Relaxed structures from a DFT study of an O vacancy near the interface of amorphous HfO2 on amorphous InGa3Zn2O8

They can include metastable forms and reference structures, such as a clean host or a free molecule. Learned potentials proposed many of the starting structures, and made any amorphous part.

A reaction's end (Ga30H2Hf40In10O159Zn20, charge +2), relaxed in r2SCAN:
261
Lattice="11 0 0 0 11 0 0 0 25.96" pbc="T T T"
Ga 0.848 4.91 0.124
O 0.622 1.478 0.532
Ga 1.797 9.41 0.554
O 4.348 10.966 0.649
O 4.499 5.744 0.793
O 0.463 8.149 0.846
Zn 4.821 1.867 0.935
O 10.258 5.864 0.93
O 3.412 8.474 0.923
In 9.697 2.447 1.062
O 7.701 9.976 1.297
O 1.816 5.608 1.596
Zn 7.284 0.849 1.716
O 7.178 5.837 1.695
Zn 7.085 7.963 1.743
In 9.791 9.828 1.813
O 1.048 10.41 1.95
Zn 5.67 4.577 2.049
O 3.203 2.002 2.11
Ga 4.506 9.791 2.108
Ga 1.431 1.337 2.229
O 6.193 2.645 2.157
Ga 0.482 6.822 2.247
Zn 2.654 3.876 2.293
O 9.027 7.793 2.29
O 9.352 0.878 2.479
O 8.921 3.697 2.542
Ga 8.91 5.576 2.493
In 3.456 6.807 2.475
O 0.833 3.169 2.689
O 5.259 8.095 2.835
O 5.788 0.076 2.989
O 1.694 7.858 3.191
O 4.036 4.789 3.373
O 3.344 10.214 3.488
Zn 7.539 2.89 3.612
O 10.599 5.836 3.558
Zn 4.114 1.087 3.676
Ga 1.492 9.675 3.708
O 10.315 9.635 3.978
O 1.144 0.747 4.088
Ga 0.278 4.204 4.123
O 8.168 6.038 4.229
In 9.082 7.923 4.429
In 10.064 0.821 4.516
Ga 6.753 10.639 4.47
Ga 5.526 7.841 4.684
O 7.139 8.881 4.691
O 3.606 6.912 4.785
O 8.009 0.978 4.936
O 6.642 3.559 5.134
O 3.636 2.076 5.215
O 10.254 3.068 5.167
Ga 3.491 5.048 5.17
O 1.632 4.812 5.344
Ga 7.322 5.173 5.564
O 1.639 9.343 5.587
O 5.976 6.403 5.722
O 5.841 0.243 5.959
In 1.961 1.098 5.988
Ga 2.802 8.033 6.002
Zn 5.062 2.904 6.173
O 4.594 8.675 6.296
O 9.779 7.785 6.397
O 10.732 0.241 6.532
Zn 10.98 9.266 6.598
Ga 7.449 1.101 6.758
O 4.093 4.553 6.87
Ga 10.475 3.202 6.981
Ga 4.73 10.349 7.08
O 8.199 5.179 7.239
Zn 1.323 5.494 7.164
O 1.108 2.424 7.307
Zn 5.481 7.145 7.375
O 3.02 10.939 7.393
O 2.11 7.212 7.519
O 9.042 2.187 7.607
O 6.297 2.298 7.57
Ga 8.862 6.878 7.688
O 8.239 10.68 7.757
O 10.858 4.67 8.086
O 7.248 7.716 8.136
Ga 9.893 0.453 8.216
In 7.674 3.575 8.639
O 0.301 9.727 8.631
O 5.678 10.391 8.63
Ga 4.189 4.596 8.833
Ga 7.317 9.439 8.827
O 4.561 6.628 8.919
Ga 2.122 10.23 8.858
Zn 1.801 2.556 9.008
O 3.781 2.773 9.149
Zn 5.421 1.522 9.198
O 9.945 6.955 9.203
Ga 2.74 7.215 9.362
O 3.363 9.034 9.496
O 6.002 4.545 9.551
O 2.512 5.336 9.635
Ga 10.308 5.256 9.826
O 1.933 0.642 9.961
O 9.863 0.881 10.036
Ga 10.645 8.579 10.018
O 7.126 2.05 10.104
O 8.853 9.249 10.111
In 6.307 6.566 10.184
O 8.979 4.044 10.316
O 1.26 7.721 10.543
O 6.352 8.809 10.474
Ga 4.73 9.823 10.588
O 4.818 0.631 10.8
O 1.21 3.003 10.77
H 7.921 6.458 10.877
Ga 8.289 0.988 11.019
Zn 0.466 0.389 11.125
In 3.27 1.889 11.218
Ga 1.939 4.696 11.389
Zn 7.239 3.517 11.506
O 0.088 5.227 11.502
Ga 7.823 9.045 11.615
O 3.592 3.886 11.778
O 0.05 9.534 11.843
O 5.04 6.601 11.855
In 10.281 3.136 12.038
O 4.439 9.312 12.325
O 7.63 10.73 12.252
Ga 1.146 7.984 12.446
O 8.331 2.128 12.505
Ga 4.749 4.987 12.561
H 7.791 6.976 12.65
O 10.938 1.252 12.787
O 2.131 6.283 12.825
O 2.746 0.851 12.937
O 6.349 4.203 12.992
O 7.655 7.861 13.037
Zn 5.54 7.986 13.116
O 1.27 3.659 13.32
O 10.594 7.335 13.36
Zn 10.401 10.408 13.46
Zn 3.436 10.169 13.623
O 9.71 4.214 13.795
Hf 0.304 5.46 13.836
O 2.084 8.58 14.043
Hf 7.389 0.877 14.121
Hf 1.513 1.866 14.112
O 4.337 5.222 14.404
O 5.694 2.054 14.714
Hf 3.178 6.894 14.71
Zn 9.289 7.543 14.75
O 8.922 10.696 14.692
O 4.952 7.931 14.925
Hf 5.823 4.046 15.064
O 0.563 10.849 15.053
O 6.131 10.619 15.234
O 8.422 2.151 15.361
O 1.683 5.628 15.363
O 2.96 2.358 15.5
O 3.327 10.517 15.522
O 7.401 5.089 15.628
O 10.155 5.911 15.623
O 0.281 2.276 15.712
Hf 9.204 4.066 15.838
O 8.021 8.035 16.025
Hf 9.92 0.854 16.108
Hf 4.574 0.978 16.111
Hf 1.581 9.467 16.147
Hf 6.167 8.874 16.412
O 2.705 7.663 16.59
O 10.977 8.106 16.636
O 5.437 3.969 17.037
Hf 1.813 2.998 17.142
O 10.99 4.135 17.107
Hf 0.73 6.211 17.099
O 5.521 7.183 17.519
O 10.132 10.388 17.489
O 5.938 1.208 17.589
O 8.471 4.266 17.734
Hf 9.135 8.52 17.75
Hf 6.865 5.596 17.82
O 9.516 1.84 17.881
O 3.496 1.888 17.882
O 4.931 9.717 17.886
O 7.478 9.685 17.896
O 2.142 10.101 17.886
O 2.215 4.824 18.019
Hf 3.704 8.073 18.429
O 1.041 1.776 18.53
O 8.26 6.858 18.635
Hf 5.268 2.841 18.798
Hf 10.073 3.652 18.931
O 10.775 5.776 18.923
O 1.67 7.507 18.963
Hf 6.405 10.953 19.204
Hf 10.08 0.427 19.252
Hf 2.672 0.508 19.311
O 6.119 4.737 19.454
O 10.154 8.45 19.526
O 3.865 6.455 19.659
O 6.913 2.091 19.777
Hf 1.795 5.617 19.929
O 4.623 0.942 19.979
O 3.264 9.414 20.075
O 8.358 10.81 20.09
O 0.784 10.79 20.175
O 0.748 3.902 20.345
O 8.876 4.549 20.29
O 4.175 3.458 20.425
O 9.887 2.083 20.457
Hf 9.474 6.526 20.453
Hf 0.987 8.778 20.494
O 6.122 9.759 20.902
O 2.356 1.601 21.131
Hf 4.744 5.338 21.187
Hf 7.577 3.29 21.253
O 0.416 6.811 21.272
O 8.039 7.698 21.3
Hf 0.565 2.292 21.561
O 2.671 5.631 21.75
Hf 8.075 9.647 21.785
Hf 4.366 9.062 21.865
O 10.242 9.478 21.913
Hf 4.202 2.024 21.991
O 6.633 4.929 22.003
O 5.276 7.197 22.025
O 2.279 8.474 22.143
O 6.218 2.167 22.482
O 9.141 5.769 22.504
O 4.231 10.98 22.523
O 8.711 2.824 22.881
O 4.227 3.984 22.892
Hf 7.224 6.71 22.954
Hf 1.634 6.802 23.077
O 0.528 3.477 23.161
O 0.402 0.959 23.273
O 7.131 8.751 23.451
O 8.633 10.789 23.462
Hf 10.619 10.17 23.712
Hf 9.682 4.362 23.818
O 3.175 1.751 24.028
O 0.352 8.252 23.988
O 4.222 8.934 24.032
Hf 7.115 2.221 24.37
O 3.077 6.351 24.431
O 0.283 5.827 24.481
O 5.758 5.968 24.486
Hf 3.936 10.886 24.558
O 6.074 0.348 24.668
Hf 1.284 2.159 24.723
Hf 4.142 4.485 24.768
O 8.41 6.716 24.759
O 8.043 3.972 24.996
O 1.908 10.434 25.007
Hf 7.472 9.961 25.128
O 5.448 3.029 25.388
Hf 10.164 7.397 25.385
Hf 4.599 7.472 25.372
O 10.668 3.525 25.523
O 2.338 3.823 25.546
O 9.576 9.456 25.469
Zn 7.212 5.503 25.788
O 8.195 1.327 25.889
O 6.254 8.41 25.953

A reaction's end (Ga30H2Hf40In10O159Zn20, charge +2), relaxed in r2SCAN:
261
Lattice="11 0 0 0 11 0 0 0 25.96" pbc="T T T"
Ga 0.842 4.913 0.117
O 0.611 1.473 0.528
Ga 1.788 9.412 0.549
O 4.35 10.968 0.652
O 4.489 5.747 0.794
Zn 4.815 1.87 0.929
O 10.249 5.867 0.93
O 0.454 8.152 0.85
O 3.401 8.476 0.922
In 9.692 2.447 1.059
O 7.69 9.977 1.297
O 1.805 5.613 1.592
Zn 7.274 0.848 1.714
O 7.173 5.836 1.686
Zn 7.081 7.962 1.729
In 9.78 9.829 1.808
Zn 5.664 4.577 2.03
O 1.038 10.409 1.95
O 3.196 2 2.108
Ga 4.5 9.792 2.105
Ga 1.422 1.335 2.223
O 6.187 2.646 2.154
Ga 0.474 6.824 2.247
Zn 2.644 3.876 2.264
O 9.018 7.796 2.291
O 9.342 0.879 2.483
O 8.923 3.698 2.546
Ga 8.907 5.579 2.481
In 3.447 6.807 2.466
O 0.823 3.165 2.675
O 5.253 8.096 2.826
O 5.78 0.08 3.003
O 1.687 7.855 3.202
O 4.026 4.784 3.36
O 3.337 10.209 3.487
Zn 7.531 2.892 3.602
O 10.595 5.836 3.559
Zn 4.098 1.086 3.673
Ga 1.484 9.677 3.703
O 10.306 9.63 3.984
O 1.138 0.749 4.088
Ga 0.259 4.193 4.106
O 8.167 6.037 4.217
In 9.065 7.926 4.429
In 10.058 0.817 4.515
Ga 6.742 10.648 4.485
Ga 5.518 7.849 4.667
O 7.128 8.888 4.699
O 3.605 6.905 4.787
O 8.008 0.972 4.956
O 6.63 3.551 5.13
Ga 3.483 5.035 5.15
O 3.631 2.054 5.229
O 10.249 3.061 5.169
O 1.626 4.798 5.321
Ga 7.32 5.164 5.542
O 1.63 9.358 5.587
O 6 6.421 5.707
O 5.849 0.236 5.996
In 1.954 1.075 5.997
Ga 2.787 8.037 5.985
Zn 5.06 2.886 6.177
O 4.58 8.681 6.285
O 9.729 7.802 6.422
O 10.73 0.236 6.535
Zn 10.973 9.256 6.604
Ga 7.459 1.094 6.78
O 4.096 4.551 6.848
Ga 10.471 3.187 6.983
Zn 1.292 5.5 7.108
Ga 4.735 10.336 7.108
O 8.202 5.163 7.209
O 1.109 2.419 7.315
Zn 5.461 7.149 7.333
O 3.024 10.927 7.412
O 2.035 7.23 7.49
O 9.037 2.179 7.617
O 6.297 2.295 7.587
Ga 8.85 6.844 7.698
O 8.24 10.661 7.785
O 10.85 4.683 8.067
Ga 9.902 0.438 8.224
O 7.22 7.64 8.253
In 7.663 3.597 8.637
O 0.281 9.727 8.645
O 5.684 10.319 8.663
Ga 4.162 4.619 8.805
O 4.456 6.657 8.831
Ga 7.34 9.421 8.879
Ga 2.114 10.231 8.877
Zn 1.821 2.564 9.01
O 3.808 2.799 9.145
Zn 5.427 1.528 9.215
O 9.86 6.944 9.261
Ga 2.655 7.218 9.332
O 6.026 4.683 9.508
O 3.328 9.02 9.537
O 2.492 5.337 9.636
Ga 10.348 5.246 9.818
O 1.926 0.656 9.958
O 9.862 0.9 10.032
Ga 10.608 8.588 10.043
O 7.101 2.121 10.134
In 6.143 6.677 10.11
O 8.833 9.271 10.17
O 8.938 4.123 10.288
O 1.205 7.69 10.525
O 6.381 8.758 10.523
Ga 4.726 9.794 10.621
O 4.789 0.607 10.768
O 1.25 3.006 10.781
Ga 8.286 1.035 11.002
Zn 0.461 0.391 11.124
In 3.274 1.894 11.23
H 8.138 6.047 11.155
Ga 1.964 4.712 11.42
O 0.092 5.194 11.499
Zn 7.346 3.561 11.566
Ga 7.84 9.099 11.734
O 3.625 3.895 11.761
H 7.935 6.486 11.751
O 0.06 9.538 11.831
O 5.132 6.584 11.88
In 10.358 3.125 12.086
O 7.534 10.829 12.215
O 4.477 9.25 12.348
Ga 1.142 7.976 12.439
O 8.434 2.156 12.488
Ga 4.796 4.968 12.562
O 0.007 1.232 12.806
O 2.142 6.279 12.797
O 2.822 0.855 12.963
O 6.364 4.152 13.024
O 7.67 7.936 13.073
Zn 5.701 7.984 13.168
O 1.286 3.659 13.338
O 10.6 7.334 13.336
Zn 10.439 10.383 13.478
Zn 3.484 10.143 13.631
O 9.722 4.228 13.804
Hf 0.296 5.493 13.849
O 2.092 8.578 14.026
Hf 7.395 0.888 14.125
Hf 1.572 1.86 14.131
O 4.338 5.229 14.386
Zn 8.991 7.444 14.496
O 5.71 2.057 14.737
Hf 3.197 6.917 14.697
O 8.934 10.72 14.666
O 4.958 7.938 14.935
Hf 5.795 4.047 15.089
O 0.573 10.827 15.053
O 6.153 10.628 15.24
O 8.452 2.176 15.351
O 1.684 5.661 15.354
O 3.016 2.396 15.506
O 3.334 10.526 15.52
O 7.371 5.114 15.635
O 10.119 5.962 15.601
O 0.364 2.229 15.746
Hf 9.177 4.116 15.832
O 8.008 8.008 16.032
Hf 9.936 0.865 16.099
Hf 4.586 0.976 16.122
Hf 1.587 9.46 16.157
Hf 6.18 8.876 16.415
O 2.734 7.676 16.586
O 0.022 8.117 16.688
Hf 1.828 3.002 17.148
O 5.427 3.981 17.058
O 10.975 4.141 17.071
Hf 0.716 6.217 17.083
O 5.522 7.195 17.538
O 10.123 10.395 17.477
O 5.949 1.218 17.597
O 8.461 4.27 17.737
Hf 9.152 8.507 17.707
Hf 6.861 5.611 17.836
O 9.527 1.843 17.875
O 3.5 1.881 17.885
O 4.94 9.731 17.893
O 7.492 9.687 17.891
O 2.143 10.116 17.889
O 2.204 4.831 18.014
Hf 3.711 8.079 18.431
O 1.05 1.806 18.556
O 8.265 6.862 18.636
Hf 5.271 2.841 18.809
Hf 10.077 3.655 18.918
O 10.775 5.777 18.913
O 1.679 7.515 18.97
Hf 10.069 0.423 19.246
Hf 6.406 10.946 19.197
Hf 2.671 0.515 19.316
O 6.124 4.74 19.47
O 10.149 8.456 19.518
O 3.867 6.453 19.656
O 6.916 2.097 19.784
Hf 1.794 5.624 19.922
O 4.625 0.95 19.986
O 3.267 9.423 20.077
O 8.351 10.816 20.095
O 0.775 10.797 20.173
O 8.883 4.553 20.288
O 9.883 2.086 20.448
O 4.166 3.463 20.425
O 0.743 3.913 20.352
Hf 9.472 6.535 20.443
Hf 0.979 8.784 20.484
O 6.117 9.757 20.898
O 2.355 1.599 21.141
Hf 7.58 3.301 21.249
Hf 4.74 5.342 21.188
O 0.411 6.817 21.268
O 8.035 7.699 21.302
Hf 0.562 2.295 21.549
O 2.668 5.639 21.748
Hf 8.067 9.65 21.782
Hf 4.362 9.067 21.863
O 10.232 9.481 21.913
Hf 4.203 2.026 21.988
O 6.629 4.933 22.01
O 5.27 7.201 22.026
O 2.273 8.48 22.141
O 6.216 2.175 22.485
O 9.136 5.771 22.509
O 4.233 10.983 22.526
O 8.711 2.821 22.878
O 4.22 3.986 22.891
Hf 7.22 6.715 22.952
Hf 1.628 6.809 23.069
O 0.53 3.474 23.16
O 0.397 0.961 23.27
O 7.116 8.758 23.448
O 8.624 10.793 23.464
Hf 10.61 10.175 23.708
Hf 9.685 4.357 23.808
O 3.175 1.755 24.034
O 0.349 8.26 23.991
O 4.21 8.937 24.033
Hf 7.115 2.227 24.366
O 3.067 6.349 24.431
O 0.277 5.832 24.479
O 5.748 5.97 24.488
Hf 3.935 10.89 24.557
O 6.071 0.354 24.671
Hf 1.28 2.155 24.719
Hf 4.134 4.485 24.764
O 8.397 6.74 24.763
O 8.045 3.978 24.99
O 1.907 10.444 25.01
Hf 7.464 9.961 25.123
O 5.447 3.037 25.39
Hf 10.159 7.401 25.381
Hf 4.589 7.473 25.366
O 10.665 3.526 25.522
O 9.57 9.461 25.472
O 2.334 3.821 25.557
Zn 7.21 5.506 25.778
O 8.19 1.333 25.893
O 6.241 8.414 25.951

A reaction's end (Ga30H2Hf40In10O159Zn20, charge +2), relaxed in HSE06:
261
Lattice="11 0 0 0 11 0 0 0 25.96" pbc="T T T"
Ga 0.842 4.918 0.105
O 0.617 1.498 0.55
Ga 1.786 9.424 0.566
O 4.365 10.975 0.649
O 4.488 5.759 0.794
Zn 4.815 1.881 0.943
O 10.255 5.884 0.915
O 0.434 8.179 0.853
O 3.401 8.488 0.917
In 9.697 2.452 1.065
O 7.722 9.976 1.275
O 1.805 5.616 1.572
Zn 7.293 0.842 1.707
O 7.178 5.839 1.693
Zn 7.08 7.967 1.738
In 9.786 9.825 1.823
O 1.037 10.422 1.962
O 3.193 2.007 2.113
Zn 5.663 4.592 2.05
Ga 4.503 9.799 2.104
Ga 1.423 1.345 2.245
O 6.187 2.657 2.162
Ga 0.477 6.825 2.231
Zn 2.639 3.885 2.294
O 9.014 7.795 2.308
O 9.351 0.883 2.485
O 8.928 3.712 2.53
Ga 8.91 5.593 2.497
In 3.445 6.816 2.463
O 0.841 3.169 2.717
O 5.24 8.102 2.833
O 5.794 0.075 2.987
O 1.697 7.864 3.161
O 4.01 4.812 3.371
O 10.605 5.835 3.538
O 3.337 10.224 3.476
Zn 7.542 2.911 3.601
Zn 4.107 1.091 3.671
Ga 1.496 9.674 3.703
O 10.292 9.636 3.973
O 1.135 0.747 4.106
Ga 0.261 4.209 4.129
O 8.189 6.04 4.243
In 9.057 7.938 4.438
In 10.057 0.805 4.52
Ga 6.746 10.647 4.475
Ga 5.508 7.85 4.679
O 7.12 8.887 4.678
O 3.594 6.928 4.786
O 8.01 0.967 4.948
O 6.648 3.577 5.128
O 3.643 2.06 5.227
O 10.253 3.07 5.176
Ga 3.467 5.074 5.165
O 1.615 4.823 5.348
Ga 7.32 5.188 5.567
O 1.617 9.319 5.568
O 5.974 6.417 5.71
O 5.839 0.245 5.963
In 1.961 1.123 5.987
Ga 2.799 8.043 6.007
Zn 5.068 2.923 6.167
O 4.585 8.687 6.288
O 9.759 7.791 6.398
O 10.702 0.235 6.537
Zn 10.975 9.268 6.606
Ga 7.439 1.106 6.76
O 4.086 4.564 6.849
Ga 10.465 3.199 6.987
Ga 4.72 10.358 7.077
O 8.193 5.186 7.241
Zn 1.285 5.523 7.152
O 1.084 2.401 7.317
Zn 5.488 7.162 7.367
O 2.998 10.922 7.37
O 2.102 7.221 7.518
O 9.03 2.2 7.618
O 6.3 2.304 7.572
Ga 8.853 6.881 7.693
O 8.218 10.695 7.77
O 10.856 4.664 8.094
O 7.247 7.725 8.129
Ga 9.868 0.466 8.21
In 7.66 3.588 8.647
O 0.306 9.717 8.637
O 5.664 10.384 8.624
Ga 4.183 4.611 8.809
Ga 7.306 9.441 8.822
O 4.548 6.657 8.909
Ga 2.116 10.24 8.855
Zn 1.808 2.556 9.007
O 3.775 2.793 9.147
Zn 5.421 1.554 9.21
O 9.935 6.947 9.207
Ga 2.733 7.226 9.356
O 5.987 4.582 9.49
O 3.342 9.047 9.514
O 2.525 5.347 9.634
Ga 10.301 5.251 9.832
O 1.926 0.648 9.958
O 9.846 0.874 10.028
Ga 10.641 8.572 10.014
O 7.113 2.094 10.133
O 8.848 9.241 10.102
In 6.275 6.573 10.183
O 8.972 4.051 10.319
O 1.252 7.707 10.543
O 6.349 8.815 10.464
Ga 4.727 9.83 10.58
O 4.791 0.636 10.778
O 1.217 3.007 10.775
H 7.889 6.438 10.868
Ga 8.284 1.022 11.016
Zn 0.448 0.371 11.106
In 3.26 1.892 11.218
Ga 1.949 4.703 11.371
O 0.095 5.21 11.501
Zn 7.325 3.56 11.555
Ga 7.813 9.076 11.6
O 3.583 3.879 11.786
O 0.044 9.517 11.836
O 5.045 6.579 11.868
In 10.33 3.126 12.067
O 7.624 10.758 12.24
O 4.475 9.322 12.321
Ga 1.138 7.966 12.441
O 8.382 2.133 12.511
Ga 4.749 4.966 12.57
H 7.805 7.001 12.586
O 10.977 1.238 12.785
O 2.129 6.268 12.824
O 2.778 0.86 12.941
O 6.34 4.18 13.011
O 7.667 7.87 12.998
Zn 5.556 7.979 13.108
O 1.265 3.638 13.341
O 10.603 7.317 13.364
Zn 10.422 10.409 13.459
Zn 3.442 10.159 13.609
O 9.72 4.21 13.802
Hf 0.319 5.447 13.839
O 2.093 8.567 14.028
Hf 7.401 0.872 14.13
Hf 1.537 1.844 14.125
O 4.337 5.212 14.409
O 5.713 2.048 14.739
Hf 3.185 6.889 14.705
O 8.934 10.699 14.684
Zn 9.29 7.514 14.751
O 4.962 7.917 14.918
Hf 5.815 4.038 15.081
O 0.569 10.829 15.059
O 6.144 10.614 15.238
O 8.447 2.142 15.365
O 1.69 5.635 15.364
O 2.981 2.352 15.509
O 3.328 10.514 15.512
O 7.398 5.071 15.643
O 10.163 5.897 15.626
O 0.319 2.243 15.733
Hf 9.204 4.062 15.842
O 8.031 8.032 16.026
Hf 9.934 0.842 16.111
Hf 4.584 0.96 16.117
Hf 1.599 9.451 16.148
Hf 6.172 8.857 16.414
O 2.722 7.662 16.585
O 10.987 8.094 16.644
Hf 1.822 2.981 17.147
O 5.445 3.969 17.058
O 10.993 4.119 17.102
Hf 0.729 6.193 17.1
O 5.537 7.17 17.525
O 10.117 10.377 17.493
O 5.94 1.197 17.597
O 8.482 4.257 17.74
Hf 6.871 5.572 17.838
Hf 9.136 8.508 17.752
O 9.537 1.831 17.882
O 3.503 1.874 17.882
O 4.932 9.701 17.873
O 7.472 9.661 17.899
O 2.148 10.091 17.883
O 2.207 4.815 18.015
Hf 3.713 8.055 18.431
O 1.057 1.762 18.537
O 8.268 6.843 18.64
Hf 5.27 2.82 18.809
Hf 10.086 3.641 18.936
O 10.784 5.759 18.929
O 1.681 7.492 18.961
Hf 6.408 10.938 19.203
Hf 10.089 0.419 19.252
Hf 2.675 0.496 19.311
O 6.145 4.701 19.477
O 10.159 8.43 19.526
O 3.868 6.426 19.651
O 6.91 2.073 19.789
Hf 1.797 5.606 19.927
O 4.623 0.933 19.976
O 3.278 9.396 20.068
O 8.363 10.797 20.079
O 0.793 10.771 20.167
O 0.757 3.889 20.348
O 8.892 4.533 20.3
O 4.184 3.449 20.434
O 9.915 2.066 20.453
Hf 9.476 6.517 20.454
Hf 0.989 8.764 20.486
O 6.127 9.756 20.9
O 2.363 1.586 21.132
Hf 7.548 3.309 21.247
Hf 4.734 5.335 21.199
O 0.422 6.805 21.27
O 8.046 7.692 21.305
Hf 0.578 2.282 21.563
O 2.671 5.634 21.75
Hf 8.077 9.642 21.777
Hf 4.37 9.066 21.868
O 10.244 9.473 21.907
Hf 4.201 2.018 21.998
O 6.619 4.942 22.014
O 5.268 7.2 22.018
O 2.281 8.472 22.131
O 6.21 2.184 22.49
O 9.131 5.77 22.511
O 4.241 10.98 22.53
O 8.692 2.831 22.866
O 4.215 3.982 22.895
Hf 7.217 6.718 22.954
Hf 1.635 6.81 23.072
O 0.527 3.461 23.165
O 0.403 0.957 23.281
O 7.112 8.76 23.433
O 8.635 10.776 23.452
Hf 10.617 10.167 23.702
Hf 9.685 4.348 23.801
O 3.173 1.746 24.03
O 0.369 8.261 23.992
O 4.212 8.939 24.032
Hf 7.106 2.241 24.374
O 3.074 6.356 24.43
O 0.277 5.832 24.467
O 5.75 5.981 24.491
Hf 3.942 10.889 24.564
O 6.088 0.356 24.672
Hf 1.284 2.155 24.733
Hf 4.136 4.497 24.764
O 8.398 6.765 24.757
O 8.041 3.995 24.971
O 1.92 10.457 25.032
Hf 7.474 9.952 25.111
O 5.439 3.045 25.39
Hf 10.165 7.405 25.374
Hf 4.591 7.48 25.375
O 9.576 9.458 25.449
O 10.662 3.53 25.523
O 2.332 3.827 25.535
Zn 7.227 5.524 25.781
O 8.194 1.369 25.896
O 6.241 8.423 25.953
